Relaxed structures: P42/mnm NiF2(101) on Pmn21 Te2SO7(110)

2 cells of NiF2(101) on 1 of Te2SO7(110), with [010] along [001]; the film is strained by +1.3% and −0.4% in the plane and −0.1% along its normal. The learned potential PET-MAD placed the film on the substrate, for up to three pairs of terminations. DFT then relaxed up to 6 Å on each side of the interface, with the rest of the substrate held and the rest of the film rigid, and the same atoms of each slab alone.

The strained slab of P42/mnm NiF2(101) alone (64 F and 32 Ni atoms), relaxed in r2SCAN+rVV10:
96
Lattice="4.5979 0 0 0 11.2205 0 0 0 33.6" pbc="T T F"
F 1.182 0.204 7.19
F 1.626 3.009 7.186
F 1.185 5.807 7.186
F 1.628 8.622 7.189
Ni 2.447 1.451 7.946
Ni 0.358 4.253 7.941
Ni 2.446 7.059 7.94
Ni 0.36 9.866 7.943
F 3.933 2.627 8.628
F 3.474 5.432 8.62
F 3.926 8.242 8.622
F 3.475 11.044 8.625
F 1.647 1.34 9.738
F 1.158 4.144 9.731
F 1.637 6.942 9.727
F 1.157 9.751 9.736
Ni 0.232 2.523 10.437
Ni 2.574 5.328 10.432
Ni 0.228 8.13 10.43
Ni 2.572 10.936 10.435
F 3.936 0.914 11.203
F 3.456 3.711 11.198
F 3.943 6.519 11.203
F 3.455 9.317 11.196
F 1.156 2.451 12.217
F 1.655 5.259 12.215
F 1.147 8.067 12.213
F 1.651 10.866 12.216
Ni 0.254 0.834 12.975
Ni 2.554 3.638 12.976
Ni 0.254 6.444 12.975
Ni 2.554 9.248 12.976
F 3.469 2.026 13.746
F 3.937 4.83 13.747
F 3.469 7.636 13.746
F 3.937 10.441 13.747
F 1.171 0.735 14.751
F 1.638 3.54 14.751
F 1.171 6.346 14.751
F 1.638 9.15 14.751
Ni 2.554 1.929 15.522
Ni 0.254 4.734 15.521
Ni 2.554 7.539 15.522
Ni 0.254 10.345 15.521
F 3.469 0.316 16.292
F 3.937 3.121 16.293
F 3.469 5.927 16.292
F 3.937 8.731 16.293
F 1.638 1.83 17.297
F 1.171 4.636 17.297
F 1.638 7.441 17.297
F 1.171 10.246 17.297
Ni 2.554 0.219 18.068
Ni 0.254 3.024 18.068
Ni 2.554 5.829 18.068
Ni 0.254 8.635 18.068
F 3.937 1.411 18.839
F 3.469 4.217 18.838
F 3.937 7.021 18.839
F 3.469 9.827 18.838
F 1.638 0.12 19.843
F 1.171 2.926 19.843
F 1.638 5.731 19.843
F 1.171 8.536 19.843
Ni 0.254 1.315 20.614
Ni 2.554 4.119 20.614
Ni 0.254 6.925 20.614
Ni 2.554 9.729 20.614
F 3.469 2.507 21.385
F 3.937 5.311 21.385
F 3.469 8.117 21.385
F 3.937 10.922 21.385
F 1.17 1.24 22.378
F 1.639 4.042 22.378
F 1.17 6.85 22.378
F 1.639 9.652 22.378
Ni 2.531 2.436 23.143
Ni 0.281 5.241 23.142
Ni 2.531 8.046 23.143
Ni 0.281 10.851 23.142
F 3.48 0.83 23.844
F 3.929 3.637 23.845
F 3.48 6.441 23.844
F 3.929 9.248 23.845
F 1.635 2.337 24.962
F 1.179 5.14 24.958
F 1.635 7.948 24.962
F 1.179 10.75 24.958
Ni 2.692 0.689 25.622
Ni 0.119 3.496 25.625
Ni 2.692 6.299 25.622
Ni 0.119 9.106 25.625
F 3.898 1.963 26.4
F 3.509 4.771 26.4
F 3.898 7.573 26.4
F 3.509 10.381 26.4
